Relaxed surfaces of InGaCa2 (Fm-3m)

Miller indices refer to the conventional cell with roughly a = 7.5 Å. A slab's termination, or an adsorbate's site, needn't be the most stable one. Unless it was free, the lattice is the bulk crystal's, which may come from another functional.

A (110) slab (12 Ca, 6 Ga and 6 In atoms), relaxed in PBEsol:
24
Lattice="5.2472 0 0 0 7.4207 0 0 0 28.1381" pbc="T T F"
Ca 2.624 1.862 7.254
Ca 2.624 5.559 7.254
In 0 0 7.589
Ga 0 3.71 7.755
Ga 2.624 0 9.8
In 2.624 3.71 9.838
Ca 0 1.839 10.256
Ca 0 5.582 10.256
Ca 2.624 1.853 12.601
Ca 2.624 5.568 12.601
In 0 0 12.962
Ga 0 3.71 12.959
Ga 2.624 0 15.179
In 2.624 3.71 15.176
Ca 0 1.857 15.537
Ca 0 5.563 15.537
Ca 2.624 1.872 17.882
Ca 2.624 5.549 17.882
In 0 0 18.3
Ga 0 3.71 18.338
Ga 2.624 0 20.383
In 2.624 3.71 20.549
Ca 0 1.849 20.884
Ca 0 5.572 20.884

A (111) slab (16 Ca, 8 Ga and 8 In atoms), relaxed in PBEsol:
32
Lattice="5.2472 0 0 0 9.0885 0 0 0 32.1574" pbc="T T F"
Ga 0 2.907 7.97
Ca 2.624 1.294 8.152
Ca 0 5.977 8.661
In 2.624 4.226 9.326
In 0 0.129 9.599
Ca 2.624 7.437 10.637
Ca 0 3.072 10.94
Ga 2.624 1.39 11.388
Ga 0 6.105 11.966
Ca 2.624 4.451 12.778
Ca 0 0.024 12.889
In 2.624 7.437 13.783
In 0 3.114 14.14
Ca 2.624 1.419 14.841
Ca 0 6.127 15.11
Ga 2.624 4.398 15.949
Ga 0 0.146 16.209
Ca 2.624 7.506 17.047
Ca 0 3.125 17.316
In 2.624 1.43 18.017
In 0 6.196 18.374
Ca 2.624 4.521 19.269
Ca 0 0.094 19.38
Ga 2.624 7.528 20.191
Ga 0 3.155 20.769
Ca 2.624 1.473 21.217
Ca 0 6.196 21.52
In 2.624 4.415 22.559
In 0 0.319 22.831
Ca 2.624 7.656 23.496
Ca 0 3.251 24.005
Ga 2.624 1.637 24.187

A (331) slab (28 Ca, 14 Ga and 14 In atoms), relaxed in PBEsol:
56
Lattice="5.2472 0 0 0 22.8721 0 0 0 26.937" pbc="T T F"
Ca 2.624 1.81 7.556
Ga 0 3.262 7.87
Ca 0 13.267 8.061
In 0 0.223 8.419
In 2.624 11.349 8.451
Ca 0 9.608 8.564
Ca 2.624 21.057 8.688
Ca 0 5.941 9.376
Ga 2.624 8.004 9.356
Ca 2.624 17.409 9.371
Ga 0 19.117 9.458
In 2.624 4.031 9.773
In 0 15.81 10.102
Ca 2.624 13.809 10.542
Ga 2.624 0.66 10.658
Ca 0 2.438 10.687
Ga 0 11.892 10.835
Ca 0 21.642 11.34
In 0 8.386 11.501
Ca 2.624 10.211 11.511
In 2.624 19.712 11.632
Ca 2.624 6.493 12.108
Ga 2.624 16.297 12.396
Ca 0 18.019 12.398
Ga 0 4.805 12.602
Ca 0 14.429 13.045
Ca 2.624 3.023 13.131
In 0 1.204 13.468
In 2.624 12.64 13.468
Ca 2.624 22.256 13.806
Ca 0 10.851 13.892
Ga 0 20.475 14.335
Ca 0 7.261 14.539
Ga 2.624 8.983 14.541
Ca 2.624 18.786 14.829
In 2.624 5.568 15.305
Ca 2.624 15.068 15.426
In 0 16.894 15.436
Ca 0 3.638 15.597
Ga 0 13.387 16.102
Ga 2.624 1.747 16.279
Ca 0 22.842 16.25
Ca 2.624 11.47 16.395
In 0 9.47 16.835
In 2.624 21.249 17.164
Ga 0 6.163 17.479
Ca 2.624 7.871 17.566
Ga 2.624 17.276 17.581
Ca 0 19.339 17.561
Ca 2.624 4.223 18.249
Ca 0 15.672 18.373
In 0 2.185 18.518
In 2.624 13.931 18.485
Ca 0 12.012 18.876
Ga 0 22.018 19.067
Ca 2.624 0.598 19.381

A (211) slab (14 Ca, 7 Ga and 7 In atoms), relaxed in PBEsol:
28
Lattice="5.2472 0 0 0 12.853 0 0 0 24.1085" pbc="T T F"
Ca 2.624 3.114 7.467
Ca 2.624 9.492 7.481
In 2.624 12.8 7.726
Ga 2.624 6.346 7.918
Ga 0 1.909 8.843
In 0 8.287 8.815
Ca 0 5.172 8.91
Ca 0 11.635 9.031
In 2.624 4.49 10.427
Ga 2.624 10.915 10.42
Ca 2.624 1.232 10.622
Ca 2.624 7.679 10.634
Ca 0 9.621 12.04
In 0 0 12.054
Ca 0 3.232 12.069
Ga 0 6.427 12.054
Ca 2.624 5.174 13.475
Ca 2.624 11.621 13.486
Ga 2.624 1.938 13.689
In 2.624 8.363 13.681
Ca 0 1.218 15.077
Ca 0 7.681 15.198
In 0 4.566 15.293
Ga 0 10.944 15.265
Ga 2.624 6.507 16.191
In 2.624 0.053 16.382
Ca 2.624 3.361 16.627
Ca 2.624 9.739 16.641
